Relaxed surfaces of SrGe2Al2 (P-3m1)

Miller indices refer to the conventional cell with roughly a = 4.2 Å, c = 7.4 Å. A slab's termination, or an adsorbate's site, needn't be the most stable one. Unless it was free, the lattice is the bulk crystal's, which may come from another functional.

A (01-11) slab (10 Al, 10 Ge and 5 Sr atoms), relaxed in r2SCAN+rVV10:
25
Lattice="4.2152 0 0 -2.1076 8.2853 0 0 0 30.4142" pbc="T T F"
Al 2.108 4.619 8.085
Ge 0 5.896 8.378
Sr 2.108 8.216 8.602
Ge 2.108 2.297 8.763
Al 0 3.477 9.673
Al 0 6.264 10.959
Ge 2.108 7.509 11.693
Sr 2.108 1.591 11.916
Ge 0 3.963 12.168
Al 2.108 5.188 12.907
Al 2.108 7.908 14.232
Ge 2.108 0.846 14.985
Sr 0 3.217 15.207
Ge 2.108 5.588 15.429
Al 0 6.811 16.182
Al 2.108 1.245 17.507
Ge 0 2.47 18.246
Sr 2.108 4.843 18.498
Ge 0 7.21 18.721
Al 0 0.17 19.455
Al 0 2.956 20.741
Ge 2.108 4.137 21.651
Sr 0 6.503 21.812
Ge 0 0.537 22.036
Al 2.108 1.814 22.329

A (01-12) slab (24 Al, 24 Ge and 12 Sr atoms), relaxed in r2SCAN+rVV10:
60
Lattice="8.4304 0 0 0 10.4223 0 0 0 31.0308" pbc="T T F"
Sr 0 10.077 7.792
Ge 2.128 8.073 8.184
Ge 6.302 8.073 8.184
Al 4.215 6.801 8.312
Al 0 6.748 8.36
Ge 0 4.724 9.711
Ge 4.215 4.791 9.669
Al 2.097 6.173 10.171
Al 6.334 6.173 10.171
Sr 2.146 2.513 10.363
Sr 6.285 2.513 10.363
Al 2.135 9.23 10.49
Al 6.296 9.23 10.49
Ge 0 0.238 10.791
Ge 4.215 0.216 10.79
Ge 2.103 7.433 12.387
Ge 6.327 7.433 12.387
Al 0 8.809 12.695
Al 4.215 8.836 12.697
Sr 0 5.108 12.915
Sr 4.215 5.126 12.896
Al 0 1.412 13.105
Al 4.215 1.367 13.101
Ge 2.117 2.797 13.452
Ge 6.313 2.797 13.452
Ge 0 9.999 14.949
Ge 4.215 9.975 14.99
Al 2.115 0.957 15.303
Al 6.315 0.957 15.303
Sr 2.109 7.672 15.515
Sr 6.321 7.672 15.515
Al 2.115 3.964 15.728
Al 6.315 3.964 15.728
Ge 4.215 5.369 16.041
Ge 0 5.344 16.082
Ge 2.117 2.123 17.579
Ge 6.313 2.123 17.579
Al 0 3.509 17.926
Al 4.215 3.554 17.929
Sr 0 10.235 18.116
Sr 4.215 10.217 18.135
Al 0 6.534 18.336
Al 4.215 6.507 18.334
Ge 2.103 7.91 18.643
Ge 6.327 7.91 18.643
Ge 0 4.683 20.24
Ge 4.215 4.705 20.24
Al 2.135 6.113 20.541
Al 6.296 6.113 20.541
Sr 2.146 2.408 20.668
Sr 6.285 2.408 20.668
Al 2.097 9.17 20.86
Al 6.334 9.17 20.86
Ge 0 0.197 21.32
Ge 4.215 0.13 21.362
Al 4.215 8.542 22.719
Al 0 8.595 22.671
Ge 2.128 7.27 22.847
Ge 6.302 7.27 22.847
Sr 0 5.266 23.239
